Relaxed structures from a DFT study of the reaction La-O + HF → La-F + H-O of one molecule with one La-O bond in amorphous La2Si2O7

They can include metastable forms, forms that only their symmetry keeps from distorting, and reference structures, such as a clean host or a free molecule. Many lattices were held, and may come from another functional. Learned potentials proposed many of the starting structures, and made any amorphous part.

A cell of the film after the reaction (1 F, 1 H, 20 La, 70 O and 20 Si atoms), relaxed in r2SCAN+rVV10:
112
Lattice="11.8269 -0.1896 -0.4347 -0.1991 11.0832 0.3887 -0.4164 0.3654 11.9932" pbc="T T T"
La 5.799 4.327 0.098
O 5.589 -0.012 0.276
O 10.45 5.773 0.406
O 3.468 3.73 0.705
O 0.626 3.974 0.75
O 4.741 6.581 0.96
H 1.79 11.049 0.985
La 11.316 1.2 1.256
La 7.535 10.023 1.333
Si 2.086 3.809 1.54
O 8.689 1.062 1.678
La 4.196 1.351 1.738
O 6.45 2.657 1.71
O 9.826 8.242 1.731
O 6.973 7.763 1.912
O 1.284 11.002 1.867
La 8.734 6.106 2.144
O 1.877 2.314 2.174
Si 5.681 6.881 2.276
O 1.071 8.454 2.267
Si 7.828 2.185 2.471
O 8.884 3.519 2.614
O 6.219 5.39 2.63
O 2.056 4.863 2.774
O 3.34 9.866 2.79
Si 1.674 9.81 2.919
O 10.867 10.397 2.927
O 5.884 10.204 3.03
O 11.318 2.47 3.241
Si 10.058 8.985 3.166
O 10.768 5.157 3.331
O 4.742 7.686 3.319
Si 10.249 3.622 3.598
Si 4.667 9.297 3.566
La 0.977 6.668 3.736
O 8.62 9.502 3.727
O 4.2 2.319 3.809
O 7.394 1.807 3.991
O 10.897 8.049 4.227
La 2.05 2.974 4.548
O 1.419 10.079 4.488
La 5.777 3.895 4.564
O 8.403 6.448 4.662
O 9.807 3.614 5.141
O 4.684 9.58 5.15
La 7.021 10.567 5.168
O 3.621 4.591 5.391
O 2.59 7.111 5.619
La 10.99 10.409 5.552
O 1.074 5.074 5.765
La 10.462 5.774 5.963
O 6.069 6.07 5.976
Si 7.521 6.819 5.979
Si 2.588 5.575 6.183
O 8.953 11.072 6.343
O 7.233 8.39 6.4
La 2.78 9.414 6.392
O 7.119 3.347 6.547
O -0.214 1.637 6.827
O 2.328 2.348 6.806
La 9.325 2.111 6.868
O 8.451 6.251 7.255
O 10.411 8.982 7.336
Si 1.252 1.286 7.426
O 1.154 10.77 7.433
O 3.804 11.104 7.73
O 10.462 4.131 7.828
O 3.022 5.485 7.771
O 6.516 11.131 7.79
Si 5.331 0.576 7.993
Si 6.549 3.384 8.031
La 5.092 6.899 7.979
O 5.337 2.255 8.074
O -0.09 6.972 8.251
La 8.304 9.554 8.354
Si 11.08 8.095 8.503
O 3.224 8.337 8.452
O 6.011 4.73 8.73
O 9.523 0.43 8.821
La 3.098 3.255 8.93
O 1.698 1.378 8.995
O 7.877 2.906 8.97
Si 11.391 3.81 9.102
O 11.301 2.228 9.446
O 6.925 7.72 9.353
O 1.119 4.411 9.55
O 5.012 0.251 9.607
La 8.439 5.696 9.563
O 9.863 7.761 9.57
La 1.819 6.783 9.684
O 0.394 8.994 9.867
La 2.437 10.316 9.882
Si 10.365 1.032 10.033
O 10.605 4.694 10.287
O 4.226 6.393 10.467
Si 7.962 2.568 10.619
O 7.016 1.282 10.836
Si 5.383 1.166 10.924
O 4.665 2.616 10.862
O 9.424 2 11.04
Si 6.931 8.05 10.973
O 7.584 3.951 11.295
O 2.783 8.462 11.327
O 5.442 8.658 11.316
O 8.015 9.205 11.269
F 2.537 0.574 11.541
Si 4.148 7.675 11.501
O 10.809 11.072 11.456
Si 11.251 5.419 11.635
O 7.181 6.581 11.638
O 0.439 6.785 11.681
La 10.84 8.613 11.746

A cell of the film with the gas or its products, at a minimum along the reaction's path (1 F, 1 H, 20 La, 70 O and 20 Si atoms), relaxed in r2SCAN+rVV10:
112
Lattice="11.8269 -0.1896 -0.4347 -0.1991 11.0832 0.3887 -0.4164 0.3654 11.9932" pbc="T T T"
La 5.81 4.265 0.117
O 10.54 5.757 0.519
O 3.515 3.639 0.775
O 0.708 3.95 0.818
O 4.781 6.546 0.977
La 7.809 9.953 1.327
La 11.619 1.036 1.352
Si 2.157 3.857 1.637
O 6.345 2.554 1.731
O 9.867 8.268 1.747
La 3.977 1.163 1.775
O 7.068 7.696 1.814
O 1.083 8.347 1.825
O 8.573 0.96 1.912
O 1.532 11.037 2.033
La 8.81 6.061 2.172
Si 5.787 6.831 2.25
O 1.964 2.381 2.335
O 3.481 9.602 2.364
Si 7.72 2.171 2.551
O 6.285 5.338 2.642
Si 1.83 9.563 2.593
O 8.816 3.484 2.679
O 5.91 10.237 2.675
O 2.136 4.949 2.822
O 10.934 10.316 3.096
O 11.3 2.434 3.231
Si 10.088 8.92 3.234
Si 4.758 9.279 3.315
O 10.748 5.099 3.404
O 4.962 7.664 3.358
Si 10.216 3.559 3.624
O 8.603 9.398 3.697
La 1.033 6.821 3.777
O 7.249 1.916 4.101
O 4.195 2.058 4.123
O 1.67 9.164 4.156
O 10.86 7.917 4.267
La 1.857 2.989 4.706
La 5.852 4.016 4.722
O 8.346 6.391 4.664
F 1.524 0.626 4.762
H 4.3 1.405 4.847
O 4.652 9.819 4.819
La 7.055 10.612 5.015
O 9.86 3.49 5.194
O 3.638 4.525 5.496
La 11.094 10.468 5.608
O 2.808 7.137 5.691
O 1.114 5.191 5.79
La 10.423 5.702 5.969
O 6.063 6.079 6.018
Si 7.501 6.866 5.972
Si 2.653 5.617 6.209
La 2.813 9.55 6.228
O 8.99 11.059 6.211
O 7.138 8.445 6.307
O 7.309 3.544 6.649
O 4.284 0.248 6.685
La 9.242 2.004 6.946
O 2.209 2.363 6.96
O -0.256 1.516 7.122
O 8.472 6.415 7.25
O 6.894 0.318 7.265
O 10.427 9.016 7.341
Si 5.405 0.793 7.643
Si 1.249 1.221 7.64
O 5.263 2.472 7.746
O 1.291 10.717 7.679
O 3.016 5.545 7.821
O 10.274 4.097 7.981
La 5.053 6.974 7.998
Si 6.552 3.456 8.054
O -0.102 6.966 8.198
La 8.288 9.505 8.255
O 3.293 8.523 8.438
Si 11.074 8.079 8.476
O 6.132 4.833 8.764
O 9.542 0.277 8.855
La 3.042 3.355 8.891
O 7.628 2.652 9.073
O 4.978 0.435 9.226
O 1.77 1.344 9.197
Si 11.27 3.745 9.208
O 6.902 7.753 9.319
La 8.433 5.657 9.532
O 9.841 7.713 9.513
O 11.173 2.174 9.615
O 0.985 4.388 9.553
La 1.777 6.775 9.667
O 0.395 8.936 9.873
La 2.512 10.237 9.933
Si 10.262 0.917 10.127
O 10.513 4.585 10.439
O 4.727 2.818 10.533
O 4.198 6.364 10.462
Si 5.074 1.243 10.675
Si 7.735 2.386 10.729
Si 6.926 8.025 10.949
O 6.662 1.182 11.134
O 9.156 1.697 11.105
O 8.029 9.161 11.25
O 2.769 8.396 11.349
O 5.427 8.634 11.301
O 7.529 3.827 11.36
Si 4.147 7.626 11.514
O 4.037 0.499 11.625
O 7.2 6.537 11.562
O 0.424 6.68 11.583
O 10.787 11.017 11.565
Si 11.274 5.352 11.695
La 10.822 8.539 11.68

A cell of the film after the reaction (1 F, 1 H, 20 La, 70 O and 20 Si atoms), relaxed in r2SCAN+rVV10:
112
Lattice="11.8269 -0.1896 -0.4347 -0.1991 11.0832 0.3887 -0.4164 0.3654 11.9932" pbc="T T T"
La 5.803 4.282 0.124
O 10.529 5.758 0.496
O 3.509 3.646 0.771
O 0.7 3.952 0.815
O 4.76 6.585 0.998
La 11.613 1.04 1.346
La 7.815 9.961 1.328
Si 2.15 3.86 1.631
O 6.352 2.573 1.733
O 9.876 8.263 1.74
La 3.966 1.167 1.775
O 7.065 7.713 1.813
O 1.094 8.343 1.817
O 8.584 0.971 1.918
O 1.526 11.036 2.031
La 8.804 6.066 2.153
O 1.956 2.385 2.329
Si 5.781 6.859 2.262
O 3.484 9.61 2.371
Si 7.722 2.178 2.552
O 6.273 5.36 2.642
Si 1.832 9.563 2.587
O 8.812 3.496 2.678
O 5.918 10.255 2.687
O 2.133 4.95 2.818
O 10.938 10.316 3.082
O 11.294 2.441 3.228
Si 10.096 8.917 3.225
Si 4.759 9.312 3.331
O 10.747 5.108 3.394
O 4.982 7.699 3.389
Si 10.213 3.57 3.62
O 8.613 9.398 3.69
La 1.029 6.816 3.766
O 7.252 1.92 4.101
O 4.196 2.071 4.118
O 1.664 9.158 4.149
O 10.865 7.921 4.267
F 1.527 0.625 4.746
La 1.846 2.988 4.702
La 5.857 4.02 4.713
O 8.346 6.393 4.658
H 4.315 1.382 4.798
O 4.632 9.887 4.827
La 7.075 10.614 5.011
O 9.855 3.503 5.19
O 3.639 4.517 5.486
La 11.09 10.468 5.596
O 2.807 7.123 5.679
O 1.112 5.184 5.784
La 10.422 5.714 5.963
O 6.063 6.076 6.012
Si 7.501 6.865 5.966
Si 2.652 5.604 6.203
La 2.793 9.515 6.221
O 8.994 11.066 6.215
O 7.139 8.444 6.299
O 7.287 3.518 6.657
La 9.248 2.013 6.942
O 2.217 2.348 6.946
O -0.254 1.527 7.106
O 6.861 0.28 7.221
O 8.464 6.41 7.247
O 10.42 9.01 7.33
O 3.986 11.209 7.313
Si 1.248 1.209 7.62
O 1.251 10.699 7.649
Si 5.402 0.742 7.708
O 5.253 2.422 7.763
O 3.017 5.524 7.814
O 10.274 4.101 7.97
La 5.057 6.947 7.997
Si 6.535 3.424 8.063
O -0.098 6.967 8.188
La 8.289 9.5 8.254
O 3.271 8.455 8.417
Si 11.082 8.083 8.467
O 6.11 4.806 8.762
O 9.521 0.286 8.857
La 3.043 3.338 8.89
O 7.616 2.633 9.087
O 1.782 1.319 9.174
Si 11.273 3.745 9.194
O 5.083 0.406 9.313
O 6.9 7.748 9.319
O 0.99 4.38 9.543
La 8.431 5.661 9.536
O 9.849 7.716 9.507
O 11.178 2.17 9.588
La 1.779 6.77 9.663
La 2.575 10.232 9.849
O 0.406 8.939 9.857
Si 10.26 0.925 10.12
O 10.519 4.584 10.425
O 4.738 2.819 10.543
O 4.194 6.365 10.484
Si 5.107 1.255 10.731
Si 7.75 2.409 10.748
Si 6.92 8.033 10.947
O 9.179 1.731 11.107
O 6.689 1.221 11.211
O 8.021 9.172 11.242
O 2.768 8.42 11.325
O 5.421 8.641 11.296
O 7.544 3.862 11.353
Si 4.137 7.641 11.521
O 7.193 6.548 11.569
O 0.428 6.68 11.583
O 10.778 11.023 11.559
O 4.063 0.515 11.671
Si 11.27 5.353 11.685
La 10.844 8.547 11.666

A cell of the film after the reaction (1 F, 1 H, 20 La, 70 O and 20 Si atoms), relaxed in r2SCAN+rVV10:
112
Lattice="11.8269 -0.1896 -0.4347 -0.1991 11.0832 0.3887 -0.4164 0.3654 11.9932" pbc="T T T"
La 5.836 4.303 0.136
O 10.622 5.797 0.576
O 3.561 3.653 0.783
O 0.747 3.964 0.804
O 4.796 6.63 1.038
La 11.706 1.028 1.348
La 7.848 9.965 1.363
Si 2.19 3.822 1.621
O 6.469 2.553 1.698
O 1.191 8.259 1.723
O 9.908 8.328 1.797
O 1.627 10.978 1.839
O 8.714 0.962 1.875
La 4.132 1.264 1.942
O 7.133 7.723 1.858
La 8.852 6.049 2.183
O 1.956 2.336 2.281
Si 5.852 6.849 2.284
Si 1.976 9.515 2.341
O 3.597 9.443 2.371
Si 7.83 2.152 2.528
O 6.354 5.339 2.595
O 8.901 3.475 2.678
O 2.171 4.901 2.821
O 5.996 10.208 2.815
O 11.183 10.235 3.196
O 11.351 2.383 3.269
Si 10.178 8.917 3.3
O 10.814 5.075 3.397
Si 4.827 9.242 3.407
O 5.1 7.638 3.48
Si 10.289 3.533 3.644
La 1.028 6.712 3.692
O 8.777 9.527 3.825
O 4.242 2.379 3.928
O 1.603 9.316 3.978
H 0.697 9.803 3.979
O 7.337 1.86 4.059
O 10.967 7.866 4.273
La 5.805 3.939 4.645
La 2.071 2.946 4.694
O 8.414 6.461 4.651
F 1.578 0.563 4.801
O 4.592 9.825 4.886
La 7.051 10.633 5.107
O 9.886 3.508 5.207
O 3.664 4.607 5.532
O 2.703 7.183 5.614
La 10.999 10.596 5.719
O 1.108 5.183 5.758
O 9.139 0.05 5.961
La 10.479 5.73 5.962
O 6.102 6.096 6.003
Si 7.539 6.87 5.965
Si 2.619 5.664 6.198
O 7.187 8.448 6.339
La 2.742 9.566 6.273
O 7.233 3.469 6.655
La 9.239 2.104 7.009
O 2.213 2.389 6.995
O 6.772 0.209 7.248
O -0.268 1.593 7.205
O 8.495 6.372 7.239
O 10.399 9.044 7.361
O 3.874 11.124 7.565
Si 1.246 1.264 7.686
O 1.192 10.747 7.701
Si 5.357 0.702 7.81
O 5.218 2.376 7.813
O 2.987 5.604 7.81
O 10.287 4.145 8.021
La 5.085 6.95 7.961
Si 6.491 3.404 8.066
O -0.071 7.016 8.18
La 8.278 9.539 8.324
O 3.251 8.458 8.39
Si 11.088 8.108 8.478
O 6.051 4.793 8.744
O 9.513 0.338 8.896
La 3.072 3.393 8.922
O 7.604 2.655 9.094
O 1.82 1.361 9.227
Si 11.297 3.778 9.236
O 6.913 7.741 9.338
O 5.136 0.389 9.428
La 8.438 5.651 9.509
O 9.86 7.711 9.517
O 11.222 2.196 9.613
O 1.008 4.422 9.571
La 1.808 6.819 9.671
La 2.612 10.272 9.847
O 0.398 8.973 9.88
Si 10.275 0.972 10.148
O 10.526 4.61 10.466
O 4.225 6.392 10.517
O 4.764 2.822 10.578
Si 5.155 1.27 10.826
Si 7.777 2.452 10.759
Si 6.96 8.032 10.967
O 9.226 1.827 11.113
O 6.756 1.254 11.255
O 7.565 3.917 11.33
O 2.819 8.466 11.335
O 5.476 8.654 11.336
O 8.065 9.177 11.251
Si 4.176 7.671 11.55
O 7.253 6.559 11.596
O 0.444 6.705 11.568
O 10.755 11.047 11.593
Si 11.312 5.377 11.703
La 10.833 8.559 11.651
O 4.183 0.527 11.823

A cell of the film after the reaction (1 F, 1 H, 20 La, 70 O and 20 Si atoms), relaxed in r2SCAN+rVV10:
112
Lattice="11.8146 0.2902 0.0813 0.3112 12.132 0.1225 0.0809 0.1179 11.0929" pbc="T T T"
O 6.438 8.022 0.234
O 3.849 8.469 0.272
O 7.144 2.507 0.407
La 8.379 6.561 0.445
Si 5.028 7.3 0.588
O 11.232 1.988 0.683
O 10.862 11.399 0.804
La 3.437 3.316 0.862
O 1.105 3.677 0.915
O 9.328 9.366 0.956
Si 3.525 9.915 1.047
H 9.844 8.569 1.347
O 4.923 10.676 1.296
F 10.537 7.462 1.358
O 7.836 11.852 1.417
O 7.138 4.934 1.61
La 0.489 5.774 1.696
Si 6.883 3.349 1.812
La 0.865 12.058 1.952
O 5.38 2.864 2.176
O 4.943 7.122 2.225
La 5.579 0.437 2.428
O 2.871 1.266 2.444
O 2.982 5.263 2.361
O 2.735 9.54 2.444
O 8.167 7.372 2.687
La 9.366 10.937 2.964
O 7.873 2.991 3.067
O 11.945 10.238 3.096
O 10.197 0.719 3.154
Si 4.053 6.125 3.183
O 1.095 7.437 3.239
O 6.953 9.814 3.189
O 10.592 5.489 3.377
Si 1.392 9.005 3.354
Si 7.589 8.457 3.741
Si 2.769 0.582 3.92
O 5.117 5.116 3.985
La 7.607 5.486 3.985
O 4.335 11.665 4.138
O 1.639 12.021 4.238
O 7.133 0.243 4.351
O 3.6 7.106 4.376
La 4.672 9.247 4.394
O 8.964 8.937 4.616
La 9.361 2.035 4.671
O 6.588 7.659 4.704
O 2.026 9.208 4.862
Si 10.752 5.537 4.973
O 2.878 1.648 5.178
O 5.082 2.976 5.404
O 0.396 4.759 5.416
Si 4.971 4.593 5.545
O 9.365 4.777 5.486
O 10.753 7.139 5.59
Si 6.665 0.339 5.898
La 1.813 6.874 5.867
Si 9.679 8.332 5.957
Si 4.141 1.916 6.168
O 5.127 0.645 6.318
O 3.63 5.005 6.344
O 6.362 4.996 6.291
La 1.102 10.716 6.362
O 10.897 12.425 6.46
O 7.808 1.294 6.571
O 4.785 9.515 6.665
O 10.339 9.525 6.8
O 7.046 10.968 6.787
O 10.529 2.833 6.885
O 8.609 7.555 6.918
La 1.32 3.437 7.2
O 0.832 1.133 7.546
Si 11.039 1.421 7.488
O 1.066 8.448 7.473
O 3.512 2.304 7.588
La 8.326 4.018 7.655
Si 5.868 10.088 7.67
La 9.213 11.417 7.849
O 1.147 5.643 8
O 2.444 10.88 8.163
O 6.844 8.927 8.344
O 10.222 5.332 8.357
Si 7.875 7.66 8.383
La 5.052 5.33 8.653
O 3.295 6.946 8.651
O 10.261 0.902 8.806
O 7.272 6.222 8.778
La 11.182 7.532 8.773
O 5.378 10.888 8.995
O 6.32 3.339 9.068
La 3.156 0.446 9.165
Si 2.174 5.905 9.267
La 2.267 9.038 9.418
O 8.966 8.046 9.518
O 7.213 0.829 9.614
O 2.896 4.5 9.621
O 11.891 3.65 9.658
Si 10.461 4.507 9.738
O 9.225 3.475 9.811
Si 6.343 2.099 10.117
O 9.242 10.921 10.053
O 11.561 9.491 10.191
O 1.294 6.73 10.357
O 1.936 1.741 10.681
O 4.873 1.683 10.674
O 10.531 5.561 10.949
O 4.89 6.028 10.934
La 6.972 10.464 10.91
La 9.245 1.275 10.959
Si 0.652 2.67 10.976
Si 10.427 10.293 10.975
O 2.592 10.851 11.189

A cell of the film with the gas or its products, at a minimum along the reaction's path (1 F, 1 H, 20 La, 70 O and 20 Si atoms), relaxed in r2SCAN+rVV10:
112
Lattice="11.8146 0.2902 0.0813 0.3112 12.132 0.1225 0.0809 0.1179 11.0929" pbc="T T T"
Si 0.454 2.64 0.151
O 7.064 2.646 0.212
La 8.511 6.903 0.399
Si 5.147 7.252 0.426
O 10.004 8.832 0.839
O 10.824 11.313 0.788
O 11.081 2.059 0.893
La 3.377 3.393 0.95
Si 3.041 9.431 0.879
F 5.042 12.137 0.955
O 0.976 3.806 1.137
O 7.47 5.042 1.524
La 0.574 6.056 1.547
Si 6.974 3.521 1.605
O 7.911 12.037 1.616
H 4.338 11.006 1.741
O 1.846 8.839 1.796
O 4.134 10.057 1.944
La 0.761 12.044 1.919
O 5.442 3.216 2.015
O 5.112 7.127 2.066
O 3.005 5.46 2.236
O 3.149 1.6 2.679
O 8.316 7.462 2.682
La 5.853 0.961 2.782
O 7.85 2.84 2.834
La 9.49 10.732 2.853
Si 4.185 6.2 3.04
O 7.003 9.829 3.056
O 10.705 5.612 3.154
O 10.222 0.574 3.281
Si 1.198 8.842 3.34
O 11.801 10.193 3.386
O 0.845 7.294 3.579
Si 7.604 8.486 3.699
O 5.223 5.175 3.836
Si 2.912 0.617 3.929
La 7.775 5.481 3.879
O 1.809 11.971 3.965
O 4.535 11.768 4.138
O 3.693 7.198 4.19
La 4.749 9.329 4.365
O 2.247 9.282 4.512
O 6.572 7.677 4.604
O 7.148 0.49 4.684
La 9.296 1.927 4.724
O 8.913 9.002 4.651
Si 10.872 5.509 4.753
O 4.697 2.982 5.136
O 9.576 4.563 5.219
O 0.483 4.751 5.303
O 2.779 1.304 5.432
Si 5.122 4.55 5.359
O 10.676 7.031 5.456
La 2.025 6.803 5.751
O 6.661 4.556 5.889
Si 9.636 8.198 5.884
La 1.211 10.75 6.106
Si 4 2.013 6.24
Si 6.727 0.536 6.259
O 4.033 5.247 6.308
O 5.212 0.996 6.657
O 8.501 7.351 6.694
O 4.782 9.517 6.742
O 11.043 12.271 6.73
O 10.346 9.282 6.828
O 7.998 1.316 6.879
O 10.543 2.706 6.973
O 7.022 11.112 6.996
O 1.4 8.567 7.2
La 0.916 3.564 7.343
O 3.335 2.629 7.566
La 8.482 4.077 7.609
Si 11 1.329 7.731
Si 5.92 10.077 7.724
O 2.574 11.175 7.849
O 1.306 5.787 7.947
O 0.74 1.269 8.035
La 9.35 11.103 8.069
Si 7.835 7.524 8.192
O 6.955 8.901 8.185
O 10.529 5.311 8.313
O 7.125 6.125 8.516
O 3.528 6.887 8.585
O 6.629 3.21 8.741
La 4.976 4.946 8.683
La 11.364 7.741 8.655
La 3.049 9.183 8.798
O 10.075 0.866 8.974
O 5.255 10.678 9.082
La 2.913 0.666 9.184
O 9.023 7.851 9.244
Si 2.264 6.095 9.265
O 11.228 9.928 9.582
O 6.898 0.725 9.805
Si 10.529 4.716 9.833
O 11.88 3.745 9.903
O 2.782 4.688 9.853
Si 6.27 2.202 9.956
O 9.246 3.764 9.963
O 4.682 2.359 10.22
O 1.389 7.091 10.209
O 8.94 10.786 10.361
O 5.151 5.932 10.846
O 10.686 5.936 10.899
Si 10.384 10.185 10.931
O 2.633 10.665 10.932
O 1.778 1.725 11.014
La 9.123 1.329 11.073
La 6.726 10.75 11.138
O 6.536 8.274 11.177
O 3.904 8.356 11.166

A cell of the film after the reaction (1 F, 1 H, 20 La, 70 O and 20 Si atoms), relaxed in r2SCAN+rVV10:
112
Lattice="11.8146 0.2902 0.0813 0.3112 12.132 0.1225 0.0809 0.1179 11.0929" pbc="T T T"
Si 0.437 2.647 0.143
O 7.059 2.659 0.23
O 3.674 8.205 0.189
La 6.544 10.644 0.177
La 8.455 6.95 0.352
Si 5.02 7.204 0.472
O 10.419 8.448 0.646
F 4.791 0.188 0.824
O 11.06 2.052 0.859
La 3.342 3.489 0.924
Si 3.097 9.56 0.899
O 10.696 11.154 0.947
O 0.932 3.855 1.085
O 7.443 5.1 1.477
La 0.405 6.117 1.503
Si 6.945 3.585 1.586
O 7.87 12.113 1.689
O 1.805 9.382 1.87
O 4.364 10.014 1.859
La 0.679 11.998 1.889
O 5.41 3.297 1.98
O 5.051 7.099 2.118
O 2.918 5.471 2.289
H 4.291 10.881 2.354
O 3.169 1.727 2.709
O 8.345 7.47 2.654
La 5.815 1.073 2.79
O 7.794 2.943 2.862
Si 4.107 6.183 3.089
O 7.032 9.817 3.091
La 9.356 10.963 3.119
O 10.683 5.594 3.194
O 10.226 0.739 3.255
O 0.867 7.441 3.434
Si 1.145 9.019 3.376
O 11.688 10.289 3.561
Si 7.653 8.47 3.702
Si 2.877 0.627 3.83
O 5.157 5.164 3.868
La 7.715 5.485 3.878
O 4.433 11.677 3.852
O 1.748 12.043 3.887
O 3.65 7.187 4.26
La 4.766 9.243 4.387
O 7.294 0.363 4.615
O 6.602 7.645 4.584
O 2.228 9.352 4.561
La 9.345 2.065 4.745
O 8.939 8.952 4.689
Si 10.864 5.483 4.786
O 4.668 2.936 5.109
O 9.54 4.584 5.248
O 0.464 4.691 5.327
O 2.839 1.133 5.406
Si 5.053 4.513 5.378
O 10.771 7.031 5.468
La 1.877 6.872 5.726
O 6.594 4.549 5.905
Si 9.659 8.132 5.916
Si 6.836 0.524 6.183
Si 4.032 1.904 6.198
La 1.315 10.891 6.174
O 3.946 5.17 6.334
O 5.277 0.891 6.483
O 8.527 7.201 6.647
O 4.881 9.614 6.694
O 7.974 1.503 6.759
O 11.015 12.202 6.783
O 10.305 9.189 6.927
O 10.557 2.677 6.985
O 7.173 11.149 7.032
O 1.444 8.642 7.248
La 0.956 3.551 7.395
O 3.384 2.498 7.535
La 8.452 4.046 7.597
Si 6.035 10.104 7.7
Si 10.973 1.29 7.753
O 1.259 5.846 7.9
O 2.719 11.2 7.887
O 0.731 1.201 8.018
O 7.03 8.864 8.047
Si 7.842 7.457 8.131
La 9.402 10.97 8.233
O 10.505 5.287 8.317
O 7.081 6.105 8.523
O 3.529 6.866 8.611
O 6.627 3.182 8.744
La 4.953 4.889 8.667
La 11.36 7.735 8.792
La 3.161 9.187 8.785
O 10.044 0.839 9.011
O 5.391 10.634 9.089
Si 2.246 6.056 9.218
O 9.017 7.793 9.193
La 2.956 0.684 9.263
O 11.199 10.022 9.611
O 2.713 4.574 9.664
O 6.928 0.717 9.848
Si 10.48 4.649 9.815
O 9.224 3.658 9.912
O 11.853 3.706 9.875
Si 6.276 2.193 9.975
O 4.688 2.401 10.208
O 1.381 6.966 10.249
O 8.857 10.426 10.579
O 10.575 5.835 10.914
O 4.947 5.872 10.911
O 2.802 10.741 10.857
O 1.772 1.742 11.039
Si 10.406 10.02 11.038
La 9.097 1.331 11.117
O 6.396 8.215 11.158

A cell of the film after the reaction (1 F, 1 H, 20 La, 70 O and 20 Si atoms), relaxed in r2SCAN+rVV10:
112
Lattice="11.6534 -0.298 -0.0912 -0.302 11.5676 0.1782 -0.0929 0.1776 11.7196" pbc="T T T"
O 10.645 2.773 0.009
O 1.079 4.749 0.156
La 6.546 5.617 0.207
O 4.864 3.527 0.348
O 1.395 2.171 0.528
La 8.313 2.064 0.727
Si 0.402 3.396 0.83
La 9.299 8.94 0.813
O 10.144 -0.08 0.93
O 10.756 5.862 1.146
La 2.941 7.323 1.502
O 5.287 7.887 1.455
O 3.638 11.067 1.587
O 6.129 1.438 1.655
Si 5.481 2.909 1.694
O 6.766 3.894 1.972
O 7.415 9.274 2.175
O 7.393 6.614 2.328
O 3.653 5.411 2.392
Si 9.99 0.055 2.548
O 0.318 3.703 2.45
Si 6.491 7.973 2.534
Si 10.981 6.381 2.685
O 8.467 0.502 2.804
O 9.307 3.11 2.751
O 10.285 7.846 2.765
O 4.496 2.959 3.019
O 2.76 9.081 3.11
Si 3.06 10.679 3.05
O 11.025 1.164 3.179
O 0.899 6.916 3.208
O 1.578 11.362 3.188
Si 10.771 2.798 3.305
O 10.129 10.248 3.412
Si 4.049 4.47 3.621
La 7.956 4.781 3.762
O 10.369 5.374 3.781
La 6.449 0.729 4.016
O 6.139 8.165 4.106
La 0.508 9.398 4.053
O 3.98 11.278 4.224
La 1.956 1.645 4.45
O 5.271 5.089 4.491
O 2.764 4.04 4.552
La 8.535 8.954 4.599
O 11.219 2.981 4.854
O 7.244 2.632 5.231
La 0.861 5.3 5.217
O 8.142 6.679 5.512
O 8.12 11.24 5.637
O 10.586 8.53 5.696
O 0.988 10.995 5.862
O 3.542 1.665 6.002
La 5.619 6.917 5.995
O 8.763 4.346 6.283
O 3.206 6.108 6.389
O 5.753 11.173 6.402
La 9.708 1.458 6.457
O 1.172 7.72 6.478
O 10.625 6.106 6.605
O 3.716 8.638 6.576
Si 7.361 3.444 6.651
Si 8.972 5.922 6.682
O 0.744 1.569 6.848
Si 11.241 7.625 6.838
O 7.496 9.066 6.862
Si 7.188 10.658 6.871
La 3.523 11.018 6.93
La 3.917 3.708 7.028
O 6.19 4.476 6.971
Si 2.717 7.49 7.055
O 1.481 4.017 7.183
Si 0.339 11.467 7.294
O 10.43 11.058 7.557
O 7.951 2.516 7.809
Si 0.694 2.844 7.94
O 10.772 2.847 8.04
O 8.527 6.277 8.177
O 11.051 8.139 8.313
O 7.708 11.329 8.29
O 1.373 10.936 8.418
O 5.15 6.665 8.46
O 2.634 7.428 8.722
H 5.662 7.486 8.728
O 4.415 2.187 8.854
La 8.743 8.607 9.105
F 6.245 8.735 9.056
O 4.568 10.994 9.064
O 3.4 4.927 9.27
O 1.248 2.316 9.354
Si 3.822 6.455 9.439
La 9.318 4.103 9.485
Si 4.946 0.861 9.583
Si 7.908 0.303 9.676
O 6.494 1.018 10.135
O 9.068 1.335 10.102
La 0.955 9.224 10.053
O 10.755 5.799 10.226
O 10.45 9.612 10.621
La 11.366 0.638 10.726
La 2.979 3.175 10.742
O 7.698 10.5 10.726
O 3.926 0.769 10.9
O 4.273 6.94 10.907
O 7.808 4.161 11.128
O 7.684 7.801 11.18
La 5.626 9.36 11.166
O 3.235 9.601 11.332
Si -0.022 6.242 11.625
O 1.26 11.166 11.63
O 0.978 7.519 11.694
Si 2.847 11.099 11.848
